Relaxed structures from a DFT study of these cases:
- an O vacancy with added H near the interface of amorphous HfO2 on amorphous SiO2
- an O vacancy near the interface of amorphous HfO2 on amorphous SiO2

They can include metastable forms and reference structures, such as a clean host or a free molecule. Learned potentials proposed many of the starting structures, and made any amorphous part.

A periodic cell (HHf40O149Si35, charge +3), relaxed in r2SCAN:
225
Lattice="11 0 0 0 11 0 0 0 24.3671" pbc="T T T"
O 7.026 3.705 0.146
Hf 8.088 7.38 0.112
Si 7.994 2.389 0.234
Hf 3.313 10.763 0.218
O 0.843 8.693 0.526
O 1.241 3.263 0.564
Hf 4.408 7.629 0.872
O 7.026 1.26 0.963
O 9.334 2.828 1.089
Hf 10.673 4.627 1.138
O 1.627 0.281 1.292
O 6.324 8.044 1.263
Hf 10.827 10.345 1.268
O 8.79 5.804 1.386
O 9.09 8.742 1.384
Hf 7.291 10.088 1.454
O 3.995 0.893 1.861
O 3.394 9.256 1.885
O 9.087 0.182 1.966
Hf 2.266 2.13 2.055
O 0.692 5.936 2.277
O 3.519 6.724 2.446
O 4.226 3.388 2.472
Hf 5.699 1.959 2.614
O 5.847 10.792 2.879
O 0.254 1.565 2.99
O 7.422 3.022 2.954
O 0.269 9.188 2.963
Hf 9.302 1.913 3.083
Hf 7.953 4.973 3.051
Hf 1.722 7.704 3.133
O 9.869 4.167 3.23
O 7.649 9.248 3.311
O 1.655 3.571 3.402
Hf 9.425 8.363 3.405
O 6.031 5.543 3.52
Hf 3.722 10.478 3.479
Hf 4.049 5.087 3.602
O 2.629 1.087 3.959
O 8.395 6.7 4.184
Hf 0.459 5.08 4.282
O 8.247 0.661 4.389
O 0.017 7.188 4.421
O 2.765 8.798 4.463
O 5.488 1.677 4.584
O 2.292 6.025 4.567
Hf 6.691 10.218 4.781
Hf 1.149 2.065 4.947
O 10.014 2.364 5.212
O 4.695 10.223 5.186
O 3.92 3.923 5.291
O 6.214 8.281 5.336
O 9.388 9.129 5.345
O 7.631 4.462 5.401
Hf 6.674 6.351 5.452
O 4.634 6.295 5.612
O 0.315 0.238 5.674
O 1.299 3.937 5.846
O 10.205 5.345 5.924
Hf 9.248 0.447 6.106
Hf 4.189 8.38 6.066
Hf 4.483 2.208 6.19
Hf 9.917 7.354 6.203
Hf 9.084 3.712 6.472
Hf 2.807 5.211 6.541
O 2.464 1.686 6.595
O 7.371 10.689 6.664
O 8.085 6.802 7.03
Hf 0.904 10.116 7.155
O 8.481 1.909 7.342
O 3.07 7.1 7.311
O 0.429 8.101 7.297
O 2.823 9.723 7.274
O 4.865 0.59 7.411
O 5.951 2.863 7.502
O 5.127 8.687 7.823
O 9.912 10.388 7.816
O 3.471 3.797 7.962
Hf 6.736 0.934 8.12
O 1.244 5.604 8.072
O 0.102 3.054 8.194
O 9.084 4.535 8.3
Hf 1.933 2.342 8.425
O 5.782 5.789 8.431
O 1.107 0.415 8.745
Hf 7.801 6.019 8.923
Hf 1.863 7.475 8.876
Hf 3.929 10.489 8.864
Hf 5.306 3.899 9.15
Hf 10.911 4.754 9.249
Hf 5.043 7.542 9.398
O 5.905 10.462 9.419
O 3.438 1.443 9.499
O 8.198 0.502 9.67
O 3.312 8.686 9.688
Hf 10.256 10.816 9.697
O 9.602 6.469 9.821
O 7.11 7.723 9.786
O 0.584 8.989 9.789
O 3.56 6.184 9.903
O 7.2 4.338 10.026
O 6.103 2.099 10.053
O 1.409 3.664 10.385
Hf 8.155 2.511 10.562
O 1.059 6.375 10.569
Hf 7.239 9.649 10.639
O 10.211 1.575 10.713
O 9.269 9.368 10.796
O 4.149 3.79 10.892
Hf 10.515 7.772 10.972
O 9.739 3.98 11.121
Hf 2.663 5.165 11.296
O 5.376 8.531 11.321
O 3.935 10.741 11.28
Hf 4.253 1.791 11.387
H 9.41 4.669 11.716
Hf 0.341 2.708 11.951
Si 4.29 9.436 12.135
O 7.165 10.787 12.186
O 2.381 1.986 12.295
O 7.89 2.269 12.434
O 10.59 7.44 12.882
O 3.052 8.66 12.859
O 5.42 1.636 12.961
O 3.271 5.829 13.027
Si 6.933 1.106 13.077
O 0.642 4.317 13.133
O 7.516 8.093 13.243
O 5.202 9.799 13.498
O 0.306 1.552 13.557
Si 1.888 1.343 13.765
Si 6.077 8.552 13.94
O 2.272 10.814 13.874
O 5.238 7.228 14.154
O 9.329 4.419 14.332
Si 4.176 5.988 14.34
Si 2.524 9.291 14.282
Si 10.999 7.557 14.433
O 7.411 0.714 14.566
O 4.945 4.585 14.588
Si 10.962 4.591 14.593
Si 8.202 7.815 14.725
O 1.162 8.592 14.708
O 2.648 2.191 14.874
O 0.305 6.112 15.033
O 7.725 6.358 15.148
O 9.667 8.211 15.135
O 7.135 9.073 15.326
Si 8.277 4.853 15.5
O 3.495 9.23 15.572
O 3.388 6.341 15.714
O 0.406 3.647 15.803
O 7.052 3.855 15.818
Si 7.584 10.752 15.81
Si 5.432 3.904 15.99
O 4.812 2.433 16.256
Si 3.264 1.974 16.361
O 9.061 10.829 16.405
O 3.027 0.454 16.805
O 9.208 5.011 16.786
O 6.514 0.098 16.917
O 0.192 1.308 16.956
Si 3.298 9.896 17.051
Si 0.734 2.844 17.166
O 4.871 4.803 17.221
Si 4.094 6.232 17.185
O 2.346 2.871 17.346
O 5.273 7.332 17.365
Si 9.895 0.582 17.599
O 2.224 9.056 17.91
O 4.583 9.799 17.977
Si 8.868 5.592 18.25
O 7.52 6.428 18.173
Si 6.054 10.303 18.244
O 3.014 6.53 18.338
O 9.045 1.757 18.362
O 0.054 3.406 18.528
Si 6.379 7.465 18.55
O 6.969 8.984 18.487
O 10.071 6.566 18.637
O 10.246 10.461 18.694
Si 2.509 7.917 19.05
Si 9.635 3.02 19.228
O 8.651 4.299 19.175
O 6.06 0.298 19.474
O 1.13 7.658 19.772
O 5.817 7.112 20.019
Si 10.62 7.226 19.989
O 3.563 8.39 20.205
Si 9.839 10.148 20.235
O 9.788 8.549 20.415
O 8.391 10.741 20.61
Si 6.996 0.529 20.75
O 9.719 2.704 20.823
O 7.192 2.114 20.871
Si 4.665 7.564 21.07
O 10.51 6.103 21.151
O 10.955 10.867 21.161
Si 8.37 2.814 21.724
O 3.914 6.279 21.693
O 6.211 10.991 22.049
O 7.89 4.305 22.111
O 5.402 8.482 22.215
Si 0.472 0.341 22.602
O 1.033 1.874 22.581
O 1.105 7.491 22.589
O 5.244 4.245 22.668
Si 10.747 6.555 22.684
O 2.633 4.12 22.79
Si 3.909 5.154 22.87
Si 6.114 9.714 23.001
O 1.769 10.292 22.956
O 8.507 1.984 23.12
Si 6.717 4.639 23.191
O 9.52 7.439 23.187
Si 2.008 2.806 23.498
Si 1.646 8.669 23.512
O 6.798 6.181 23.585
O 10.893 5.314 23.709
O 7.516 9.345 23.741
O 10.461 0.033 23.795
O 3.234 8.627 23.835
O 3.125 1.792 24.107
O 3.986 5.946 24.276
O 5.274 10.195 24.335

A periodic cell (HHf40O149Si35, charge +3), relaxed in r2SCAN:
225
Lattice="11 0 0 0 11 0 0 0 24.3671" pbc="T T T"
Hf 8.1 7.376 0.113
Si 7.991 2.38 0.243
O 7.019 3.696 0.157
Hf 3.31 10.766 0.21
O 0.823 8.699 0.493
O 1.249 3.255 0.561
Hf 4.417 7.647 0.865
O 7.024 1.247 0.967
O 9.341 2.824 1.078
Hf 10.685 4.629 1.141
O 1.63 0.282 1.284
O 6.338 8.043 1.275
Hf 10.832 10.339 1.258
O 8.81 5.784 1.355
O 9.092 8.737 1.394
Hf 7.303 10.081 1.465
O 4.004 0.89 1.848
O 3.386 9.253 1.887
O 9.101 0.187 1.966
Hf 2.276 2.131 2.053
O 0.698 5.946 2.284
O 3.531 6.729 2.435
O 4.238 3.384 2.461
Hf 5.71 1.958 2.603
O 7.439 3.009 2.94
O 5.857 10.791 2.877
O 0.279 1.579 2.992
Hf 7.959 4.964 3.021
O 0.291 9.179 2.951
Hf 9.328 1.915 3.085
Hf 1.749 7.704 3.141
O 9.884 4.169 3.224
O 7.686 9.287 3.336
O 1.676 3.583 3.397
Hf 9.446 8.371 3.423
O 6.043 5.55 3.477
Hf 3.739 10.482 3.475
Hf 4.067 5.091 3.588
O 2.653 1.096 3.952
O 8.407 6.702 4.127
Hf 0.475 5.085 4.286
O 8.29 0.676 4.409
O 0.043 7.194 4.447
O 2.789 8.807 4.467
O 5.535 1.675 4.579
O 2.313 6.032 4.562
Hf 6.712 10.262 4.796
Hf 1.182 2.083 4.949
O 10.043 2.384 5.217
O 4.713 10.249 5.184
O 3.949 3.927 5.274
O 7.637 4.476 5.344
O 6.243 8.311 5.318
Hf 6.705 6.38 5.409
O 9.436 9.119 5.372
O 4.669 6.308 5.579
O 0.349 0.257 5.656
O 1.333 3.949 5.847
O 10.221 5.346 5.929
Hf 9.289 0.457 6.134
Hf 4.228 8.399 6.054
Hf 4.536 2.227 6.184
Hf 9.977 7.366 6.237
Hf 9.067 3.724 6.435
Hf 2.849 5.22 6.539
O 2.508 1.69 6.591
O 7.421 10.698 6.681
O 8.105 6.81 6.986
Hf 0.98 10.14 7.121
O 2.897 9.748 7.234
O 3.129 7.116 7.3
O 0.509 8.127 7.304
O 4.923 0.622 7.417
O 8.533 1.92 7.369
O 6.024 2.894 7.457
O 5.186 8.726 7.803
O 10.008 10.407 7.83
O 3.536 3.798 7.943
O 1.334 5.588 8.081
Hf 6.786 0.962 8.154
O 0.15 3.014 8.208
O 9.088 4.532 8.264
Hf 1.997 2.353 8.422
O 5.83 5.829 8.408
O 1.241 0.369 8.758
Hf 3.954 10.527 8.848
Hf 7.838 6.051 8.892
Hf 1.915 7.454 8.86
Hf 5.398 3.903 9.128
Hf 10.909 4.715 9.23
Hf 5.106 7.59 9.372
O 5.931 10.487 9.444
O 3.524 1.504 9.501
O 9.732 6.61 9.56
O 8.287 0.46 9.691
O 3.352 8.713 9.661
Hf 10.354 10.774 9.734
O 7.177 7.757 9.788
O 0.627 8.943 9.844
O 3.621 6.228 9.87
O 6.228 2.142 9.981
O 7.244 4.407 10.021
O 1.503 3.692 10.385
Hf 8.298 2.605 10.525
O 1.103 6.36 10.58
Hf 7.31 9.693 10.63
O 10.357 1.46 10.786
O 4.247 3.821 10.887
O 9.853 3.958 10.906
Hf 10.537 7.718 10.919
O 9.347 9.34 10.896
Hf 2.759 5.184 11.236
O 5.398 8.555 11.317
O 3.94 10.786 11.26
Hf 4.237 1.832 11.412
Hf 0.292 2.847 11.883
Si 4.296 9.471 12.089
O 7.229 10.741 12.238
O 2.386 2.03 12.318
O 7.996 2.25 12.378
H 0.08 5.901 12.832
O 3.025 8.738 12.793
O 5.504 1.658 12.896
O 10.765 6.916 12.868
Si 7.016 1.123 13.037
O 3.23 5.851 13.022
O 0.509 4.514 13.182
O 7.452 8.007 13.191
O 5.179 9.819 13.477
O 0.255 1.795 13.584
Si 1.8 1.403 13.756
O 1.986 10.82 13.838
Si 6.04 8.549 13.876
O 5.189 7.248 14.171
Si 2.449 9.336 14.204
Si 4.124 6.007 14.345
O 9.254 4.349 14.429
Si 0.008 7.416 14.456
O 7.442 0.777 14.561
O 4.884 4.599 14.603
O 1.173 8.45 14.568
Si 10.865 4.525 14.705
Si 8.163 7.814 14.663
O 9.669 8.25 14.824
O 2.641 2.131 14.893
O 0.169 6.051 15.239
O 7.76 6.389 15.227
O 7.154 9.1 15.245
O 3.399 9.304 15.505
Si 8.225 4.849 15.577
O 3.329 6.361 15.718
Si 7.6 10.772 15.772
O 0.39 3.57 15.854
O 6.975 3.892 15.874
Si 5.36 3.908 16.005
O 4.793 2.416 16.254
Si 3.25 1.957 16.381
O 9.076 10.807 16.384
O 6.536 0.084 16.897
O 3.022 0.458 16.876
O 9.165 4.945 16.861
O 0.21 1.25 17.015
Si 3.276 9.892 17.024
Si 0.733 2.788 17.227
O 4.755 4.772 17.238
Si 4.034 6.224 17.191
O 5.255 7.279 17.347
O 2.343 2.861 17.371
Si 9.881 0.541 17.613
O 2.212 9.054 17.892
O 4.603 9.733 17.881
O 7.463 6.347 18.221
Si 6.059 10.259 18.2
Si 8.832 5.55 18.314
O 9.033 1.728 18.362
O 2.973 6.541 18.352
O 6.972 8.936 18.433
Si 6.349 7.431 18.539
O 0.05 3.358 18.58
O 10.015 6.562 18.663
O 10.193 10.407 18.704
Si 2.476 7.933 19.056
O 8.652 4.26 19.248
Si 9.623 2.971 19.262
O 6.033 0.23 19.453
O 1.082 7.694 19.751
O 5.775 7.132 20.011
Si 10.59 7.222 20.007
O 3.526 8.405 20.214
Si 9.803 10.125 20.257
O 9.748 8.529 20.458
O 8.353 10.716 20.622
Si 6.951 0.495 20.74
O 9.69 2.626 20.848
O 7.151 2.081 20.86
Si 4.633 7.57 21.075
O 10.52 6.087 21.158
O 10.927 10.862 21.158
Si 8.329 2.769 21.729
O 3.889 6.275 21.682
O 6.163 10.968 22.04
O 7.872 4.268 22.111
O 5.386 8.462 22.228
Si 0.463 0.346 22.593
O 1.03 1.878 22.567
O 1.116 7.494 22.567
O 5.237 4.252 22.673
Si 10.766 6.549 22.688
O 2.63 4.122 22.79
Si 3.902 5.16 22.87
O 1.763 10.298 22.934
Si 6.104 9.697 23.007
O 8.462 1.945 23.125
Si 6.714 4.63 23.198
O 9.536 7.429 23.192
Si 2.008 2.803 23.49
Si 1.642 8.678 23.492
O 6.814 6.172 23.584
O 10.93 5.314 23.712
O 7.516 9.338 23.733
O 10.459 0.046 23.793
O 3.226 8.639 23.83
O 3.13 1.786 24.085
O 3.987 5.965 24.267
O 5.269 10.166 24.348

A periodic cell (HHf40O149Si35, charge +2, net moment 1 μB), relaxed in r2SCAN:
225
Lattice="11 0 0 0 11 0 0 0 24.3671" pbc="T T T"
O 7.019 3.701 0.088
Hf 8.021 7.368 0.112
Si 7.974 2.381 0.182
Hf 3.277 10.758 0.232
O 0.784 8.694 0.518
O 1.19 3.281 0.613
O 7.012 1.264 0.942
Hf 4.325 7.599 0.9
O 9.293 2.813 1.079
Hf 10.568 4.635 1.116
O 6.235 8.02 1.234
O 1.583 0.271 1.283
Hf 10.784 10.334 1.282
O 9.037 8.73 1.375
O 8.714 5.839 1.47
Hf 7.246 10.093 1.462
O 3.952 0.88 1.892
O 3.367 9.255 1.906
O 9.033 0.149 1.976
Hf 2.212 2.094 2.087
O 0.646 5.86 2.296
O 4.148 3.375 2.524
O 3.44 6.697 2.491
Hf 5.644 1.96 2.682
O 5.82 10.798 2.929
O 0.193 1.519 2.968
O 7.369 3.017 2.982
O 0.208 9.144 2.967
Hf 9.234 1.889 3.087
O 9.81 4.131 3.227
Hf 7.891 4.977 3.173
Hf 1.66 7.678 3.21
O 7.541 9.151 3.284
Hf 9.335 8.302 3.376
Hf 3.723 10.45 3.504
O 1.599 3.493 3.559
O 5.97 5.497 3.638
Hf 3.991 5.079 3.669
O 2.525 0.975 3.938
Hf 0.361 5.038 4.281
O 8.351 6.674 4.299
O 8.172 0.605 4.363
O 10.936 7.144 4.388
O 2.754 8.759 4.507
O 5.343 1.711 4.624
O 2.189 5.979 4.635
Hf 6.681 10.116 4.831
Hf 1.078 1.899 4.986
O 9.989 2.308 5.186
O 4.688 10.194 5.235
O 9.254 9.109 5.292
O 3.849 3.901 5.351
O 7.649 4.441 5.439
O 6.169 8.191 5.452
O 4.496 6.308 5.579
O 0.26 0.115 5.675
Hf 6.567 6.235 5.664
O 1.262 3.859 5.853
O 10.206 5.313 5.984
Hf 9.175 0.349 6.09
Hf 4.164 8.392 6.139
Hf 9.847 7.341 6.17
Hf 4.441 2.194 6.327
Hf 9.097 3.634 6.545
O 2.413 1.622 6.621
Hf 2.817 5.222 6.603
O 7.283 10.679 6.694
O 8.099 6.803 7.052
O 8.391 1.858 7.186
O 0.428 8.07 7.178
Hf 0.807 10.118 7.269
O 2.741 9.674 7.427
O 4.874 0.568 7.546
O 3.241 7.028 7.496
O 5.901 2.896 7.585
O 0.087 3.17 7.842
O 9.784 10.3 7.785
O 5.107 8.765 7.913
O 3.409 3.715 7.952
O 1.242 5.587 7.992
O 5.834 5.777 8.064
Hf 6.755 1.004 8.224
O 8.881 4.316 8.442
Hf 1.861 2.264 8.508
O 0.798 0.545 8.697
Hf 1.738 7.462 8.768
Hf 7.768 6.022 8.909
Hf 4.048 10.338 8.97
Hf 5.108 4.01 9.245
Hf 10.846 4.686 9.244
Hf 4.935 7.37 9.35
O 3.313 1.268 9.505
O 9.689 6.46 9.576
O 0.483 8.982 9.638
O 6.122 10.46 9.593
O 8.421 1.142 9.662
O 3.228 8.484 9.713
Hf 10.034 10.865 9.753
O 3.837 5.783 9.933
O 6.979 7.58 9.851
O 5.957 2.211 10.054
O 1.361 3.552 10.239
O 6.895 4.624 10.182
O 1.115 6.32 10.461
Hf 7.955 2.908 10.627
O 9.073 9.261 10.696
O 9.83 3.71 10.875
Hf 10.508 7.79 10.868
O 3.973 3.636 11.009
Hf 7.043 9.377 11.01
O 10.804 0.909 11.18
O 3.915 10.579 11.248
O 5.159 8.326 11.3
Hf 4.177 1.666 11.409
Hf 2.612 5.085 11.461
Hf 0.269 2.635 11.906
H 8.992 6.659 12.18
Si 4.185 9.294 12.193
O 7.356 10.908 12.175
O 2.348 1.887 12.329
O 7.824 2.456 12.484
O 0.262 7.793 12.637
O 5.412 1.554 12.911
O 1.037 4.38 12.962
O 3.503 5.919 12.996
O 7.303 8.212 13.013
O 2.914 8.696 12.986
Si 6.978 1.188 13.082
O 5.225 9.74 13.39
Si 8.408 7.103 13.487
Si 1.839 1.43 13.846
O 0.319 1.947 13.783
O 1.938 10.852 13.969
O 9.661 4.168 14.236
O 7.725 5.851 14.205
Si 0.078 7.586 14.224
Si 6.156 8.683 14.172
Si 0.263 4.548 14.441
Si 4.336 6.035 14.377
O 5.374 7.307 14.402
O 9.477 7.819 14.448
Si 2.327 9.362 14.367
O 7.4 0.914 14.61
O 5.085 4.607 14.587
O 0.449 6.124 14.725
O 2.81 2.152 14.885
O 1.014 8.649 14.959
Si 8.424 4.715 15.164
O 7.041 9.387 15.32
O 3.443 9.331 15.525
O 7.229 3.771 15.732
O 3.473 6.286 15.738
O 0.715 3.851 15.815
Si 7.668 10.857 15.783
Si 5.609 3.891 15.958
O 9.229 10.92 16.231
O 4.957 2.433 16.255
Si 3.405 1.991 16.384
O 9.162 5.393 16.421
O 3.091 0.507 16.904
O 0.327 1.426 16.868
Si 3.384 9.938 17.029
O 6.878 0.274 17.116
Si 0.912 2.94 17.136
O 5.073 4.809 17.199
Si 4.191 6.184 17.203
O 2.518 2.928 17.366
Si 10.015 0.659 17.458
O 5.287 7.346 17.466
O 4.797 9.84 17.711
O 2.384 9.053 17.931
Si 8.932 5.711 17.986
O 9.164 1.818 18.242
O 7.59 6.525 18.158
Si 6.186 10.36 18.234
O 3.068 6.449 18.339
O 0.176 3.477 18.481
O 10.175 6.587 18.501
Si 6.434 7.503 18.6
O 7.021 9.015 18.582
O 10.351 10.56 18.601
O 8.728 4.347 18.811
Si 2.594 7.863 19.023
Si 9.705 3.104 19.081
O 5.959 0.243 19.545
O 1.205 7.623 19.744
Si 10.665 7.245 19.883
O 5.91 7.088 20.082
Si 9.881 10.207 20.114
O 3.651 8.36 20.165
O 9.861 8.601 20.267
O 8.414 10.779 20.469
Si 7.008 0.527 20.718
O 9.685 2.857 20.698
O 7.197 2.116 20.807
O 10.467 6.16 21.081
Si 4.718 7.549 21.079
O 10.928 10.912 21.144
Si 8.359 2.864 21.636
O 3.923 6.291 21.718
O 7.819 4.335 22.024
O 6.321 0.012 22.081
O 5.388 8.515 22.229
Si 0.424 0.344 22.605
O 0.98 1.884 22.625
Si 10.665 6.576 22.632
O 1.038 7.501 22.586
O 5.19 4.223 22.669
O 2.58 4.124 22.811
Si 3.87 5.147 22.878
Si 6.103 9.74 23.011
O 1.728 10.294 22.954
O 8.531 2.052 23.053
Si 6.677 4.631 23.145
O 9.428 7.443 23.148
Si 1.955 2.818 23.54
Si 1.593 8.672 23.509
O 6.753 6.168 23.561
O 10.785 5.331 23.679
O 10.416 0.016 23.799
O 7.479 9.343 23.786
O 3.182 8.621 23.853
O 3.072 1.807 24.156
O 3.933 5.921 24.295
O 5.238 10.25 24.317

A periodic cell (HHf40O149Si35, charge +1), relaxed in r2SCAN:
225
Lattice="11 0 0 0 11 0 0 0 24.3671" pbc="T T T"
O 7.041 3.711 0.09
Hf 8.057 7.369 0.117
Si 7.994 2.388 0.185
Hf 3.311 10.768 0.216
O 0.799 8.719 0.502
O 1.227 3.277 0.554
O 7.028 1.266 0.93
Hf 4.358 7.616 0.896
O 9.321 2.82 1.064
Hf 10.635 4.635 1.12
O 6.274 8.013 1.238
O 1.631 0.273 1.264
Hf 10.823 10.365 1.297
O 8.754 5.83 1.431
O 9.061 8.732 1.374
Hf 7.274 10.093 1.466
O 3.99 0.888 1.859
O 3.392 9.259 1.894
O 9.054 0.158 1.953
Hf 2.246 2.118 2.055
O 0.681 5.899 2.264
O 4.199 3.376 2.504
O 3.478 6.709 2.474
Hf 5.675 1.955 2.678
O 0.222 1.513 2.92
O 5.832 10.792 2.912
O 7.399 3.017 2.954
O 0.236 9.149 2.956
Hf 9.276 1.899 3.067
Hf 7.926 4.97 3.123
O 9.844 4.15 3.206
Hf 1.681 7.668 3.189
O 7.578 9.174 3.29
O 1.619 3.531 3.403
Hf 9.369 8.307 3.372
Hf 3.724 10.465 3.494
O 5.994 5.499 3.582
Hf 4.004 5.075 3.657
O 2.58 1.038 3.922
O 8.352 6.679 4.246
O 8.196 0.616 4.329
Hf 0.42 5.026 4.295
O 10.95 7.136 4.381
O 2.743 8.781 4.496
O 5.396 1.692 4.625
O 2.221 6.008 4.598
Hf 6.68 10.141 4.82
Hf 1.141 2.014 4.963
O 10.018 2.333 5.148
O 4.687 10.187 5.213
O 3.885 3.897 5.332
O 9.318 9.111 5.278
O 7.659 4.435 5.398
O 6.179 8.21 5.413
O 0.309 0.179 5.604
O 4.527 6.301 5.554
Hf 6.584 6.258 5.558
O 1.267 3.899 5.822
Hf 9.225 0.368 6.034
O 10.197 5.328 5.978
Hf 4.157 8.365 6.121
Hf 9.866 7.333 6.169
Hf 4.457 2.199 6.31
Hf 9.107 3.646 6.5
O 2.433 1.645 6.607
Hf 2.752 5.156 6.587
O 7.324 10.675 6.668
O 8.078 6.788 7.003
O 8.402 1.86 7.121
Hf 0.872 10.084 7.124
O 0.457 8.042 7.17
O 2.808 9.689 7.347
O 4.893 0.567 7.518
O 3.171 7.01 7.451
O 5.914 2.9 7.573
O 9.863 10.313 7.696
O 5.113 8.721 7.894
O 3.408 3.687 7.964
O 1.218 5.532 8.044
O 0.038 3.02 8.054
O 5.778 5.734 8.116
Hf 6.787 1.021 8.167
O 8.85 4.271 8.408
Hf 1.847 2.231 8.502
O 0.947 0.407 8.628
Hf 7.745 5.963 8.835
Hf 1.716 7.411 8.822
Hf 4.04 10.331 8.926
Hf 5.101 3.989 9.252
Hf 10.827 4.615 9.269
Hf 4.921 7.338 9.332
O 3.329 1.229 9.532
O 6.144 10.468 9.514
O 8.444 1.104 9.613
O 9.637 6.396 9.566
O 3.239 8.486 9.69
O 0.453 8.904 9.654
Hf 10.134 10.842 9.65
O 6.98 7.554 9.765
O 3.772 5.79 9.947
O 5.976 2.19 10.032
O 6.913 4.609 10.213
O 1.383 3.544 10.306
O 1.065 6.297 10.515
O 9.077 9.315 10.52
Hf 7.963 2.846 10.605
Hf 7.081 9.38 10.826
O 9.807 3.688 10.914
Hf 10.388 7.745 10.875
O 4 3.622 11.021
O 10.889 0.921 11.066
O 5.266 8.276 11.317
O 4.038 10.529 11.279
Hf 4.179 1.635 11.406
Hf 2.574 5.049 11.454
H 7.897 6.52 11.739
Hf 0.259 2.608 11.916
O 8.467 7.197 12.136
Si 4.307 9.251 12.241
O 2.367 1.865 12.346
O 7.39 10.683 12.253
O 7.887 2.254 12.429
O 0.161 7.837 12.634
O 5.459 1.448 12.869
O 0.977 4.356 12.988
O 3.425 5.854 13.04
O 2.99 8.667 12.984
Si 7.006 1.034 13.071
O 5.334 9.62 13.465
Si 1.84 1.385 13.844
O 0.31 1.86 13.77
Si 8.103 7.384 13.809
O 1.976 10.809 13.963
Si 10.98 7.632 14.211
O 9.608 4.067 14.28
O 7.772 5.878 14.289
Si 6.212 8.566 14.341
Si 0.186 4.55 14.437
Si 4.251 5.974 14.417
O 5.269 7.248 14.449
Si 2.357 9.313 14.351
O 9.417 8.012 14.506
O 7.371 0.863 14.63
O 5.027 4.557 14.622
O 0.242 6.138 14.692
O 2.781 2.131 14.899
O 1.04 8.593 14.93
Si 8.409 4.689 15.201
O 3.443 9.305 15.543
O 6.903 9.426 15.549
O 7.194 3.757 15.758
O 0.714 3.887 15.805
O 3.399 6.213 15.792
Si 7.601 10.885 15.875
Si 5.579 3.868 15.992
O 4.916 2.417 16.304
O 9.172 10.941 16.292
Si 3.36 1.977 16.4
O 9.172 5.317 16.473
O 3.024 0.491 16.909
O 0.276 1.468 16.869
Si 3.361 9.93 17.033
Si 0.876 2.975 17.127
O 6.85 0.38 17.212
O 5.072 4.807 17.235
Si 4.166 6.166 17.233
O 2.479 2.926 17.377
Si 9.98 0.697 17.485
O 5.245 7.36 17.456
O 4.764 9.886 17.743
O 2.375 9.029 17.935
Si 8.914 5.723 18.007
O 7.579 6.569 18.091
O 9.137 1.861 18.27
Si 6.15 10.403 18.277
O 3.069 6.433 18.394
O 0.141 3.532 18.468
O 10.155 6.608 18.512
Si 6.416 7.531 18.568
O 6.99 9.046 18.576
O 10.343 10.602 18.623
O 8.696 4.393 18.888
Si 2.593 7.861 19.045
Si 9.688 3.146 19.103
O 5.916 0.232 19.622
O 1.197 7.636 19.758
Si 10.657 7.259 19.892
O 5.915 7.097 20.053
Si 9.87 10.222 20.127
O 3.654 8.374 20.175
O 9.849 8.616 20.267
O 8.398 10.784 20.479
O 9.702 2.873 20.713
Si 7.003 0.544 20.753
O 7.209 2.132 20.809
O 10.474 6.168 21.085
Si 4.74 7.565 21.07
O 10.919 10.914 21.155
Si 8.372 2.876 21.645
O 3.957 6.302 21.708
O 7.839 4.35 22.03
O 6.343 0.051 22.137
O 5.427 8.537 22.2
Si 0.449 0.353 22.602
O 1.015 1.888 22.577
Si 10.692 6.58 22.638
O 1.065 7.505 22.581
O 5.217 4.234 22.667
O 2.614 4.131 22.773
Si 3.896 5.16 22.87
O 1.75 10.299 22.93
Si 6.137 9.742 23.022
O 8.541 2.055 23.052
O 9.456 7.451 23.144
Si 6.699 4.647 23.153
Si 1.994 2.816 23.494
Si 1.616 8.683 23.501
O 6.769 6.185 23.556
O 10.821 5.334 23.674
O 10.454 0.052 23.81
O 3.206 8.629 23.837
O 7.516 9.341 23.779
O 3.115 1.8 24.092
O 3.948 5.936 24.283
O 5.269 10.213 24.336
